Relaxed point defects in LuAlO3 (Pnma)

Each is one defect in a periodic cell, named by the atoms that it adds and removes. Nearby atoms may have rearranged, and its site needn't be the most stable one. Unless it was free, the lattice is the bulk crystal's, which may come from another functional.

Lu in place of one O atom (Al16Lu17O47, charge +4, atomic moments summing to 0.6 μB), loosely relaxed in r2SCAN:
80
Lattice="0 0 10.188 -5.3296 -7.3072 5.094 5.3296 -7.3072 5.094" pbc="T T T"
Lu -0.359 -1.913 2.605
O 1.07 -3.328 3.552
O -1.627 -3.33 4.105
O -0.148 -5.48 4.661
Lu -2.384 -5.481 5.044
Lu 3.087 -5.48 5.1
Al -0.023 -3.657 5.066
Al -0.008 -0.031 5.106
O 0.134 -1.881 5.592
O 1.679 -6.964 6.066
O 1.677 -3.997 6.067
O -3.735 -6.908 6.199
O 4.287 -6.992 6.597
O -1.097 -6.876 6.654
O -1.099 -4.086 6.653
O -2.494 -9.261 7.054
O 2.793 -9.121 7.221
Lu 0.757 -5.481 7.319
Al -2.919 -7.694 7.573
Al 2.771 -7.324 7.636
Al 2.604 -10.891 7.7
Lu -0.308 -9.138 7.722
Lu -0.309 -1.824 7.724
O 2.72 -5.481 8.087
Lu -1.648 -5.48 8.165
O 1.07 -7.581 8.622
O 1.072 -3.38 8.624
O 1.087 -10.583 8.72
O -4.306 -7.757 8.666
O -1.579 -10.59 9.145
O -1.739 -7.552 9.072
O -1.738 -3.409 9.072
O 3.77 -7.657 9.163
O -0.082 -12.788 9.73
O -0.245 -5.48 9.699
Lu 2.323 -9.042 10.02
Al -0.001 -10.929 10.194
Lu -3.007 -9.181 10.171
Al 0.026 -7.273 10.202
Al 0.026 -3.688 10.202
Al -0.001 -0.032 10.194
Lu 3.053 -5.48 10.282
O 0.127 -9.088 10.63
O 0.128 -1.872 10.63
Lu -2.432 -5.48 10.783
O 1.575 -6.899 11.185
O 1.575 -4.061 11.186
O 1.594 -11.36 11.291
O -3.789 -7.052 11.268
O -1.043 -11.276 11.69
O -1.08 -6.975 11.741
O 4.255 -6.937 11.7
O -1.08 -3.985 11.74
O 2.835 -9.007 12.147
O -2.537 -9.146 12.315
Lu 0.231 -12.787 12.672
Al -2.559 -10.944 12.73
Al 2.412 -10.574 12.665
Al 2.674 -7.268 12.717
Lu 0.373 -5.48 12.696
Al 2.674 -3.693 12.717
Lu -0.359 -9.048 12.792
Al -2.726 -7.377 12.794
O -2.832 -5.48 13.082
O 2.559 -5.481 13.195
O 1.069 -7.632 13.739
O 1.025 -10.51 13.76
O -4.243 -7.685 13.814
O 3.75 -7.679 14.239
O -1.559 -10.611 14.255
O -1.628 -7.63 14.294
O -0.059 -12.787 14.825
Lu -3.006 -9.226 15.116
Al -0.008 -10.93 15.293
Lu 2.324 -9.088 15.264
Al -0.022 -7.304 15.254
O 0.135 -9.08 15.779
O 1.54 -11.215 16.363
O -1.075 -11.331 16.792
Lu 0.243 -12.787 17.765

Lu in place of one O atom (Al16Lu17O47, charge -2, atomic moments summing to 1 μB), loosely relaxed in r2SCAN:
80
Lattice="0 0 10.188 -5.3296 -7.3072 5.094 5.3296 -7.3072 5.094" pbc="T T T"
Al 2.665 -3.668 2.558
Lu -0.357 -1.94 2.556
O 1.063 -3.34 3.554
O -1.607 -3.275 4.063
O -0.165 -5.481 4.588
Al -0.008 -3.677 5.059
Al -0.057 -0.099 5.134
Lu 3.134 -5.48 5.181
Lu -2.362 -5.48 5.362
O 0.103 -1.905 5.594
O -3.724 -7.214 5.875
O 1.734 -6.97 6.043
O 1.732 -3.991 6.044
O 4.364 -6.998 6.608
O -0.909 -6.929 6.613
O -0.909 -4.032 6.613
O -2.556 -9.181 7.141
O 2.847 -9.114 7.186
Lu 0.674 -5.482 7.392
Al -2.997 -7.485 7.543
Al 2.802 -7.312 7.614
Al 2.6 -10.931 7.711
Lu -0.375 -9.015 7.727
Lu -0.375 -1.945 7.727
O 2.738 -5.481 8.054
Lu -1.696 -5.48 8.319
O 1.012 -10.51 8.599
O 1.142 -7.621 8.614
O 1.143 -3.339 8.615
O -4.39 -7.863 8.685
O -1.594 -10.595 9.161
O -1.575 -7.68 9.161
O 3.74 -7.63 9.194
O -1.573 -3.281 9.16
O -0.095 -12.787 9.678
O 0.145 -5.48 9.681
Al -0.001 -10.906 10.144
Lu -3.015 -9.144 10.141
Lu 2.282 -9.076 10.059
Al -0.001 -0.055 10.145
Al -0.027 -7.233 10.177
Lu 2.972 -5.48 10.234
Al -0.027 -3.728 10.176
O 0.106 -9.038 10.618
O 0.106 -1.922 10.617
Lu -2.774 -5.48 10.66
O 1.606 -11.053 10.969
O -3.81 -7.217 11.249
O 1.587 -6.94 11.236
O 1.586 -4.02 11.238
O -0.966 -11.269 11.701
O 4.208 -6.973 11.717
O -1.109 -6.915 11.737
O -1.109 -4.045 11.737
O 2.774 -9.088 12.235
O -2.484 -9.154 12.28
Al 2.331 -10.783 12.636
Lu 0.337 -5.481 12.648
Al -2.528 -10.957 12.708
Lu -0.359 -9.022 12.746
Al 2.665 -7.293 12.746
Al -2.73 -7.336 12.804
Lu 0.555 -12.789 12.892
O -2.941 -5.48 13.239
O 2.546 -5.481 13.244
O -4.318 -7.756 13.692
O 1.062 -7.62 13.741
O 0.94 -10.403 13.781
O -1.588 -10.637 14.287
O -1.608 -7.686 14.252
O 3.735 -7.674 14.256
O -0.045 -12.788 15.009
Lu -3.048 -9.192 15.152
Lu 2.314 -9.125 15.234
Al -0.008 -7.285 15.247
Al -0.057 -10.862 15.322
O 0.103 -9.055 15.782
O 1.52 -11.05 16.344
O -1.123 -11.296 16.81
Lu 0.241 -12.789 17.719

Al in place of one O atom (Al17Lu16O47, charge +1), loosely relaxed in r2SCAN:
80
Lattice="0 0 10.188 -5.3296 -7.3072 5.094 5.3296 -7.3072 5.094" pbc="T T T"
Lu -0.334 -1.861 2.613
O 1.091 -3.306 3.561
O -1.568 -3.341 4.03
O -0.117 -5.472 4.596
Lu -2.302 -5.516 5.101
Al 0.002 -3.658 5.076
Al -0.003 -7.233 5.164
Lu 2.967 -5.422 5.155
O 0.112 -1.835 5.531
O -3.743 -6.979 6.077
O 1.599 -6.846 6.129
O 1.59 -3.965 6.109
O 4.188 -6.987 6.532
O -1.076 -4 6.594
O -1.154 -6.762 6.665
O -2.45 -9.119 7.135
O 2.809 -9.159 7.17
Al -2.645 -3.649 7.537
Al -2.677 -10.941 7.646
Al 2.665 -7.284 7.625
Lu 0.345 -5.429 7.58
Al -2.651 -7.303 7.663
Al 2.628 -3.627 7.651
Lu -0.365 -1.836 7.672
Lu -0.342 -9.102 8.017
O 2.541 -5.447 8.116
O -2.897 -5.5 8.301
O 1.091 -10.693 8.575
O -4.225 -7.751 8.615
O 0.997 -3.291 8.62
O 1.135 -7.641 8.688
O 3.772 -7.671 9.113
O -1.611 -3.277 9.146
O -1.601 -10.616 9.211
O -1.564 -7.664 9.235
O -0.161 -12.809 9.7
O -0.065 -5.5 9.729
Lu 2.416 -9.165 10.034
Lu -3.026 -9.146 10.139
Al -5.302 -7.321 10.113
Al 0.04 -11 10.164
Al 0.129 -7.319 10.239
Lu 3.044 -5.448 10.242
Al -0.021 -3.653 10.165
Lu -2.128 -5.67 10.394
O 0.235 -9.174 10.587
O 0.056 -1.819 10.647
O 1.645 -11.389 11.09
O -3.704 -7.023 11.18
O 1.638 -6.922 11.223
O 1.594 -3.975 11.202
O 4.291 -6.901 11.64
O -1.043 -11.306 11.736
O -1.016 -4.037 11.714
O -0.969 -7.029 11.767
O 2.808 -9.12 12.17
O -2.461 -9.15 12.262
Lu 0.329 -12.909 12.392
Al 2.681 -7.305 12.705
Lu 0.386 -5.474 12.659
Al -2.614 -3.693 12.681
Lu -0.228 -9.247 12.808
Al -2.617 -7.378 12.758
O -2.755 -5.54 13.138
O 2.53 -5.483 13.21
O -4.274 -7.667 13.723
O 1.082 -7.732 13.81
O 3.732 -7.683 14.184
O -1.582 -7.706 14.33
O -1.839 -10.547 14.359
Al 1.09 -11.463 14.465
O -0.088 -12.833 14.597
Lu 2.31 -9.067 15.241
Lu -3.173 -9.045 15.226
Al 5.242 -7.328 15.199
Al -0.55 -10.287 15.534
O 1.775 -11.456 16.175
O 0.153 -8.848 16.175
O -1.097 -11.314 16.866
Lu 0.379 -12.801 17.705

Al in place of one O atom (Al17Lu16O47, charge +3), loosely relaxed in r2SCAN:
80
Lattice="0 0 10.188 -5.3296 -7.3072 5.094 5.3296 -7.3072 5.094" pbc="T T T"
Al 0.003 -0.021 0.019
Lu -0.332 -1.891 2.593
O 1.046 -3.341 3.551
O -1.622 -3.351 4.119
O -0.179 -5.482 4.704
Lu -2.432 -5.482 5.077
Lu 3.08 -5.481 5.103
Al -0.016 -3.673 5.074
Al -0.022 -0.043 5.11
O 0.109 -1.907 5.619
O 1.659 -6.957 6.078
O 1.657 -4.008 6.079
O -3.747 -6.961 6.172
O 4.293 -6.976 6.623
O -1.153 -6.79 6.806
O -1.151 -4.169 6.803
O -2.536 -9.229 7.088
O 2.823 -9.139 7.212
Lu 0.725 -5.484 7.392
Al -2.837 -7.586 7.634
Al 2.767 -7.332 7.647
Al 2.623 -10.931 7.673
Lu -0.337 -9.169 7.758
Lu -0.338 -1.796 7.757
Al -1.67 -5.476 8.013
O 2.696 -5.482 8.113
O 1.078 -7.609 8.614
O 1.079 -3.355 8.616
O 1.081 -10.598 8.704
O -4.29 -7.747 8.687
O -1.666 -7.735 9.131
O -1.668 -3.234 9.127
O -1.6 -10.641 9.159
O 3.763 -7.676 9.176
O -0.439 -5.482 9.39
O -0.077 -12.789 9.736
Lu 2.307 -9.074 10.045
Al -0.058 -7.298 10.131
Al -0.057 -3.666 10.132
Al 0.003 -10.943 10.208
Lu -3.014 -9.202 10.168
Lu 3.038 -5.481 10.291
O 0.125 -9.107 10.631
Lu -2.501 -5.482 10.567
O 0.123 -1.857 10.63
O 1.514 -6.881 11.15
O 1.514 -4.081 11.152
O 1.582 -11.31 11.266
O -3.806 -7.042 11.259
O -1.037 -11.296 11.717
O -1.108 -6.926 11.679
O 4.228 -6.941 11.703
O -1.108 -4.038 11.678
O 2.794 -9.04 12.179
O -2.508 -9.131 12.305
Lu 0.328 -12.791 12.678
Al -2.564 -10.94 12.74
Al 2.487 -10.68 12.726
Al 2.637 -7.273 12.709
Lu 0.315 -5.482 12.685
Al 2.637 -3.69 12.71
Lu -0.334 -9.071 12.779
Al -2.708 -7.341 12.767
O -2.842 -5.482 13.111
O 2.513 -5.482 13.182
O 1.045 -7.622 13.737
O 1.038 -10.52 13.781
O -4.25 -7.672 13.797
O -1.567 -10.595 14.269
O -1.623 -7.613 14.308
O 3.728 -7.632 14.253
O -0.064 -12.788 14.824
Lu -3.022 -9.197 15.141
Al -0.023 -10.92 15.297
Lu 2.316 -9.07 15.264
Al -0.015 -7.291 15.26
O 0.109 -9.056 15.807
O 1.524 -11.228 16.353
O -1.102 -11.329 16.796
Lu 0.253 -12.788 17.765

Al in place of one O atom (Al17Lu16O47, charge +5), loosely relaxed in r2SCAN:
80
Lattice="0 0 10.188 -5.3296 -7.3072 5.094 5.3296 -7.3072 5.094" pbc="T T T"
Lu -0.286 -1.84 2.656
O 1.105 -3.357 3.555
O -1.571 -3.366 4.066
O -0.124 -5.469 4.682
Al -0.037 -7.267 5.132
Lu -2.327 -5.525 5.052
Al 0.013 -3.657 5.084
Lu 2.931 -5.385 5.186
O 0.146 -1.81 5.408
O -3.725 -6.958 6.117
O 1.587 -6.953 6.113
O 1.564 -3.94 6.142
O 4.149 -7.053 6.484
O -1.116 -6.865 6.67
O -1.059 -3.956 6.707
O -2.496 -9.107 7.242
O 2.82 -9.148 7.258
Lu -0.182 -1.774 7.527
Al 2.67 -7.266 7.64
Lu 0.353 -5.449 7.569
Al -2.619 -10.962 7.684
Al -2.631 -7.271 7.685
Lu -0.33 -9.087 7.851
O 2.567 -5.432 8.081
O -2.783 -5.298 8.357
O 1.084 -10.688 8.583
O -4.25 -7.544 8.607
O 1.13 -7.62 8.658
O 1.004 -3.27 8.688
O 3.803 -7.557 9.113
O -1.566 -10.603 9.199
O -1.537 -7.601 9.244
O -0.037 -5.442 9.735
O -0.188 -12.833 9.776
Lu 2.42 -9.103 9.96
Lu -2.979 -9.132 10.076
Al -5.293 -7.301 10.136
Al 0.011 -10.957 10.162
Al 0.159 -7.337 10.197
Lu 3.001 -5.532 10.24
Al 0.263 -3.706 10.316
O 0.253 -9.155 10.599
Lu -1.986 -5.729 10.632
O 0.111 -1.879 10.662
O 1.56 -11.427 11.145
O 1.66 -6.955 11.209
O -3.736 -6.948 11.164
O 1.726 -4.016 11.249
O 4.325 -6.892 11.629
O -1.055 -11.255 11.735
O -1 -4.008 11.66
O -0.908 -7.062 11.809
O 2.93 -9.127 12.111
O -2.552 -9.104 12.235
Lu 0.191 -12.955 12.345
Al 2.624 -10.86 12.411
Al -2.678 -10.909 12.743
Lu -0.322 -9.079 12.741
Al 2.726 -7.344 12.693
Al -2.617 -3.656 12.716
Al -2.694 -7.367 12.787
Lu 0.467 -5.508 12.777
O -2.746 -5.502 13.045
O 2.613 -5.523 13.238
O 1.34 -10.365 13.715
O -4.25 -7.623 13.755
O 1.086 -7.643 13.773
O 3.803 -7.853 14.128
O -1.655 -10.448 14.261
O -1.612 -7.612 14.297
Al 1.444 -11.871 14.527
O -0.12 -12.543 14.646
Al 5.25 -7.391 15.189
Lu -3.023 -9.011 15.297
Lu 2.303 -8.904 15.335
Al -0.407 -10.67 15.445
O 0.119 -9.061 15.857
O 1.743 -11.301 16.119
O -1.064 -11.33 16.884
Lu 0.32 -12.799 17.829

Al in place of one O atom (Al17Lu16O47, charge -1), loosely relaxed in r2SCAN:
80
Lattice="0 0 10.188 -5.3296 -7.3072 5.094 5.3296 -7.3072 5.094" pbc="T T T"
Al 2.634 -3.619 2.526
Lu -0.348 -1.858 2.605
O 1.079 -3.286 3.56
O -1.58 -3.323 4.041
O -0.133 -5.439 4.602
Al 0.032 -0.054 5.043
Al -0.015 -7.226 5.133
Lu -2.332 -5.473 5.139
Lu 2.956 -5.418 5.143
Al -0.001 -3.642 5.074
O 0.127 -1.838 5.547
O -3.782 -6.934 6.064
O 1.572 -6.809 6.134
O 1.587 -3.948 6.107
O 4.148 -6.972 6.5
O -1.095 -3.976 6.595
O -1.145 -6.751 6.655
O -2.461 -9.105 7.068
O 2.79 -9.155 7.203
Al -2.661 -7.301 7.628
Al 2.651 -7.28 7.607
Lu 0.358 -5.405 7.561
Al -2.62 -3.685 7.66
Lu -0.396 -1.823 7.685
Lu -0.348 -9.088 7.993
O 2.57 -5.443 8.119
O -2.847 -5.522 8.205
O 1.081 -10.69 8.566
O -4.227 -7.758 8.608
O 0.991 -3.275 8.588
O 1.12 -7.608 8.665
O 3.772 -7.677 9.105
O -1.499 -3.263 9.141
O -1.631 -10.597 9.156
O -1.589 -7.659 9.2
O -0.18 -12.797 9.614
O -0.087 -5.488 9.697
Lu 2.375 -9.153 10.019
Al 0.002 -11.017 10.11
Lu -2.986 -9.142 10.192
Al 0.086 -7.301 10.231
Al 0.005 -3.652 10.163
Lu -2.181 -5.619 10.324
Lu 3.063 -5.443 10.253
O 0.182 -9.16 10.472
O 0.059 -1.795 10.656
O 1.575 -11.301 11.131
O -3.668 -7.049 11.188
O 1.621 -6.925 11.201
O 1.541 -4.011 11.229
O -1.105 -11.35 11.622
O 4.269 -6.952 11.669
O -1.011 -6.927 11.702
O -1.036 -4.012 11.71
O 2.73 -9.119 12.172
O -2.391 -9.147 12.297
Lu 0.271 -12.897 12.508
Lu 0.235 -9.567 12.746
Al -2.522 -7.372 12.749
Al 2.651 -7.288 12.71
Lu 0.357 -5.48 12.658
Al -2.634 -3.689 12.679
Al -2.655 -10.905 12.753
O -2.761 -5.523 13.169
O 2.516 -5.469 13.188
O -4.291 -7.657 13.699
O 1.078 -7.666 13.805
O 3.73 -7.678 14.166
Al 0.983 -11.358 14.445
O -1.63 -7.613 14.384
O -2.013 -10.604 14.466
O -0.039 -12.921 14.766
Lu 2.339 -9.065 15.224
Lu -3.205 -8.98 15.158
Al 5.236 -7.283 15.193
Al -0.636 -10.22 15.472
O 1.735 -11.449 16.209
O 0.152 -8.836 16.157
O -1.104 -11.291 16.85
Lu 0.401 -12.804 17.621

Al in place of one O atom (Al17Lu16O47, charge -3), loosely relaxed in r2SCAN:
80
Lattice="0 0 10.188 -5.3296 -7.3072 5.094 5.3296 -7.3072 5.094" pbc="T T T"
Lu -0.424 -1.883 2.619
O 1.077 -3.319 3.526
O -1.614 -3.257 4.062
O -0.155 -5.482 4.528
Al 0.038 -3.67 5.029
Al -0.005 -0.013 5.086
Lu 3.054 -5.482 5.184
Lu -2.288 -5.481 5.391
O 0.152 -1.818 5.543
O -3.736 -7.163 5.916
O 1.667 -6.969 6.048
O 1.667 -3.995 6.048
O -0.896 -7.063 6.529
O -0.895 -3.901 6.527
O 4.278 -6.984 6.61
O -2.504 -9.211 7.114
O 2.748 -9.117 7.189
Al -2.908 -7.539 7.559
Al 2.677 -7.272 7.618
Lu 0.247 -5.483 7.644
Al 2.675 -3.692 7.617
Al 2.597 -10.953 7.708
Lu -0.343 -9.054 7.67
Lu -0.343 -1.909 7.667
O 2.539 -5.482 8.092
Al -2.369 -5.482 8.161
O 1.007 -10.545 8.607
O -4.362 -7.858 8.65
O 1.071 -7.618 8.662
O 1.07 -3.345 8.662
O -1.603 -10.648 9.162
O -1.526 -7.897 9.224
O 3.714 -7.643 9.164
O -1.527 -3.062 9.22
O -0.128 -12.789 9.7
O -0.002 -5.481 9.986
Lu -3.004 -9.182 10.134
Lu 2.289 -9.099 10.066
Al -0.014 -10.927 10.165
Al -0.031 -7.327 10.201
Lu 2.97 -5.481 10.234
Al -0.034 -3.635 10.199
Al -0.015 -0.037 10.164
Lu -2.296 -5.483 10.608
O 0.152 -9.103 10.706
O 0.15 -1.86 10.706
O 1.593 -11.108 11.013
O -3.766 -6.984 11.239
O 1.627 -6.973 11.217
O 1.626 -3.989 11.217
O -1.052 -11.286 11.703
O 4.25 -6.94 11.704
O -1.076 -7.011 11.8
O -1.078 -3.953 11.798
O 2.826 -9.059 12.206
O -2.582 -9.154 12.282
Lu 0.379 -5.483 12.58
Al 2.422 -10.73 12.658
Al 2.687 -7.288 12.729
Lu 0.445 -12.79 12.759
Lu -0.425 -9.082 12.806
Al -2.733 -7.318 12.803
O 2.537 -5.481 13.213
O -2.898 -5.482 13.257
O 0.97 -10.41 13.748
O -4.324 -7.725 13.7
O 1.076 -7.645 13.713
O -1.616 -10.628 14.257
O -1.615 -7.708 14.251
O 3.725 -7.621 14.257
O -0.196 -12.789 14.838
Lu -3.043 -9.174 15.161
Lu 2.324 -9.087 15.229
Al 0.037 -7.295 15.218
Al -0.005 -10.95 15.275
O 0.152 -9.146 15.734
O 1.562 -11.289 16.335
O -1.081 -11.33 16.797
Lu 0.293 -12.789 17.748
Al -2.643 -10.982 17.823

Al in place of one O atom (Al17Lu16O47, charge +2, atomic moments summing to 0.5 μB), loosely relaxed in r2SCAN:
80
Lattice="0 0 10.188 -5.3296 -7.3072 5.094 5.3296 -7.3072 5.094" pbc="T T T"
Lu -0.345 -1.91 2.601
O 1.043 -3.359 3.558
O -1.627 -3.351 4.098
O -0.192 -5.483 4.662
Lu -2.442 -5.482 5.046
Al -5.316 -7.325 5.127
Al -0.034 -7.273 5.097
Lu 3.093 -5.483 5.11
Al -0.034 -3.691 5.099
Al -0.023 -0.062 5.11
O 0.093 -1.918 5.625
O 1.668 -6.943 6.086
O 1.669 -4.023 6.087
O -3.727 -6.982 6.157
O 4.309 -6.965 6.642
O -1.079 -4.164 6.747
O -1.092 -6.79 6.753
O -2.538 -9.235 7.101
O 2.819 -9.132 7.207
Lu 0.703 -5.485 7.43
Al 2.624 -10.933 7.647
Al -2.836 -7.589 7.7
Al 2.77 -7.32 7.657
Lu -0.332 -9.172 7.758
Lu -0.331 -1.79 7.761
Al -1.801 -5.473 7.935
O 2.682 -5.483 8.135
O 1.082 -7.614 8.623
O 1.083 -3.351 8.625
O 1.075 -10.607 8.688
O -4.309 -7.831 8.716
O -1.607 -3.081 9.147
O -1.597 -10.68 9.168
O -1.603 -7.891 9.152
O 3.753 -7.678 9.193
O -0.505 -5.481 9.354
O -0.055 -12.789 9.747
Lu 2.306 -9.097 10.055
Al -0.075 -7.32 10.123
Al -0.075 -3.644 10.123
Al 0.013 -10.945 10.217
Lu -3.023 -9.247 10.176
Lu 3.048 -5.482 10.296
Lu -2.537 -5.485 10.479
O 0.154 -9.121 10.66
O 0.154 -1.841 10.662
O 1.506 -6.875 11.149
O 1.602 -11.274 11.235
O 1.506 -4.085 11.151
O -3.811 -7.043 11.251
O -1.02 -11.303 11.735
O -1.122 -6.922 11.66
O 4.23 -6.937 11.701
O -1.12 -4.041 11.659
O 2.793 -9.033 12.191
O -2.514 -9.14 12.303
Lu 0.41 -12.788 12.673
Al -2.708 -7.339 12.745
Al 2.634 -7.266 12.711
Lu 0.303 -5.483 12.665
Al 2.634 -3.697 12.711
Al -2.561 -10.952 12.751
Al 2.485 -10.677 12.781
Lu -0.349 -9.05 12.785
O -2.851 -5.482 13.095
O 2.509 -5.482 13.178
O 1.043 -7.607 13.744
O 1.018 -10.442 13.804
O -4.252 -7.665 13.789
O -1.576 -10.595 14.284
O -1.628 -7.613 14.289
O 3.731 -7.595 14.265
O -0.035 -12.789 14.81
Lu -3.022 -9.176 15.153
Al -0.024 -10.902 15.296
Lu 2.305 -9.028 15.27
O 0.093 -9.046 15.812
O 1.52 -11.228 16.341
O -1.099 -11.333 16.794
Lu 0.252 -12.79 17.775

Al in place of one O atom (Al17Lu16O47, charge +4, atomic moments summing to 0.5 μB), loosely relaxed in r2SCAN:
80
Lattice="0 0 10.188 -5.3296 -7.3072 5.094 5.3296 -7.3072 5.094" pbc="T T T"
Lu -0.332 -1.89 2.587
O 1.054 -3.335 3.538
O -1.622 -3.353 4.135
O -0.169 -5.482 4.722
Al -0.001 -3.664 5.049
Lu -2.425 -5.482 5.085
Lu 3.067 -5.482 5.087
Al -0.015 -0.036 5.106
O 0.116 -1.906 5.611
O 1.651 -6.968 6.069
O 1.65 -3.998 6.071
O -3.767 -6.918 6.209
O 4.266 -6.991 6.597
O -1.209 -6.756 6.846
O -1.203 -4.195 6.837
O -2.52 -9.228 7.075
O 2.816 -9.145 7.222
Lu 0.741 -5.485 7.361
Al -2.846 -7.608 7.607
Al 2.758 -7.341 7.639
Al 2.621 -10.926 7.693
Lu -0.324 -9.172 7.749
Lu -0.323 -1.792 7.747
Al -1.589 -5.468 8.088
O 2.713 -5.483 8.094
O 1.069 -7.603 8.607
O 1.069 -3.363 8.609
O 1.086 -10.6 8.719
O -4.284 -7.724 8.677
O -1.598 -10.611 9.145
O -1.722 -7.606 9.136
O -1.726 -3.37 9.13
O 3.77 -7.67 9.163
O -0.394 -5.483 9.429
O -0.097 -12.79 9.732
Lu 2.311 -9.057 10.032
Al -0.038 -7.285 10.145
Al -0.037 -3.681 10.146
Al -0.008 -10.94 10.197
Lu -3.008 -9.176 10.173
Al -0.008 -0.024 10.197
Lu 3.047 -5.481 10.285
O 0.112 -9.099 10.615
O 0.109 -1.866 10.613
Lu -2.472 -5.483 10.653
O 1.529 -6.885 11.146
O 1.529 -4.077 11.149
O 1.562 -11.355 11.304
O -3.804 -7.047 11.27
O -1.065 -11.281 11.691
O -1.091 -6.934 11.702
O 4.236 -6.942 11.696
O -1.092 -4.031 11.7
O 2.81 -9.039 12.165
O -2.516 -9.127 12.316
Lu 0.212 -12.79 12.655
Al -2.574 -10.931 12.733
Al 2.477 -10.655 12.697
Al 2.649 -7.276 12.702
Lu 0.337 -5.482 12.693
Al 2.648 -3.687 12.703
Lu -0.336 -9.071 12.774
Al -2.71 -7.346 12.787
O -2.836 -5.482 13.102
O 2.528 -5.482 13.175
O 1.054 -7.628 13.724
O 1.043 -10.542 13.77
O -4.245 -7.672 13.813
O 3.73 -7.664 14.238
O -1.561 -10.601 14.256
O -1.623 -7.61 14.325
O -0.05 -12.788 14.82
Lu -3.019 -9.213 15.129
Al 0.001 -7.299 15.234
Al -0.016 -10.926 15.294
Lu 2.322 -9.097 15.269
O 0.115 -9.056 15.8
O 1.526 -11.223 16.364
O -1.094 -11.328 16.789
Lu 0.25 -12.788 17.763

Al in place of one O atom (Al17Lu16O47, charge -2, atomic moments summing to 0.6 μB), loosely relaxed in r2SCAN:
80
Lattice="0 0 10.188 -5.3296 -7.3072 5.094 5.3296 -7.3072 5.094" pbc="T T T"
Lu -0.41 -1.896 2.626
O 1.073 -3.328 3.544
O -1.623 -3.274 4.073
O -0.167 -5.482 4.549
Al 0.018 -3.677 5.058
Al -0.007 -0.022 5.086
Lu 3.055 -5.482 5.181
Lu -2.323 -5.481 5.306
O 0.141 -1.84 5.562
O -3.747 -7.161 5.919
O 1.648 -6.948 6.08
O 1.647 -4.016 6.081
O -0.947 -7.004 6.57
O 4.283 -6.969 6.614
O -0.949 -3.959 6.569
O -2.508 -9.221 7.106
O 2.763 -9.116 7.189
Al -2.909 -7.556 7.548
Al 2.701 -7.278 7.627
Lu 0.366 -5.482 7.616
Al 2.596 -10.947 7.697
Lu -0.35 -9.056 7.691
Lu -0.35 -1.906 7.689
Al -2.295 -5.481 8.098
O 2.561 -5.482 8.11
O 1.006 -10.547 8.603
O -4.346 -7.846 8.657
O 1.075 -7.613 8.659
O 1.075 -3.349 8.66
O -1.607 -10.644 9.163
O -1.534 -7.879 9.222
O 3.725 -7.651 9.169
O -1.534 -3.083 9.219
O -0.122 -12.789 9.703
O -0.06 -5.482 9.925
Lu -3.007 -9.183 10.136
Lu 2.283 -9.096 10.058
Al -0.022 -10.922 10.164
Al -0.031 -7.319 10.202
Lu 3.003 -5.482 10.25
Al -0.032 -3.644 10.201
Al -0.022 -0.042 10.164
Lu -2.308 -5.483 10.602
O 0.145 -9.098 10.705
O 0.144 -1.866 10.706
O 1.582 -11.11 11.014
O -3.764 -6.99 11.226
O 1.612 -6.952 11.214
O 1.611 -4.01 11.214
O -1.048 -11.302 11.707
O 4.25 -6.934 11.696
O -1.082 -6.992 11.798
O -1.083 -3.971 11.796
O 2.822 -9.049 12.198
O -2.568 -9.155 12.282
Al 2.421 -10.713 12.644
Lu 0.375 -5.482 12.604
Lu 0.488 -12.79 12.707
Al -2.629 -10.992 12.721
Al 2.68 -7.282 12.727
Al 2.68 -3.681 12.727
Lu -0.411 -9.067 12.814
Al -2.734 -7.324 12.792
O -2.903 -5.482 13.243
O 2.541 -5.482 13.213
O -4.325 -7.724 13.697
O 1.072 -7.635 13.731
O 0.985 -10.422 13.753
O -1.604 -10.62 14.262
O -1.624 -7.691 14.262
O 3.721 -7.626 14.258
O -0.147 -12.789 14.809
Lu -3.047 -9.176 15.153
Lu 2.322 -9.087 15.23
Al 0.017 -7.287 15.246
Al -0.007 -10.941 15.274
O 0.141 -9.124 15.752
O 1.566 -11.282 16.32
O -1.081 -11.337 16.789
Lu 0.287 -12.788 17.751
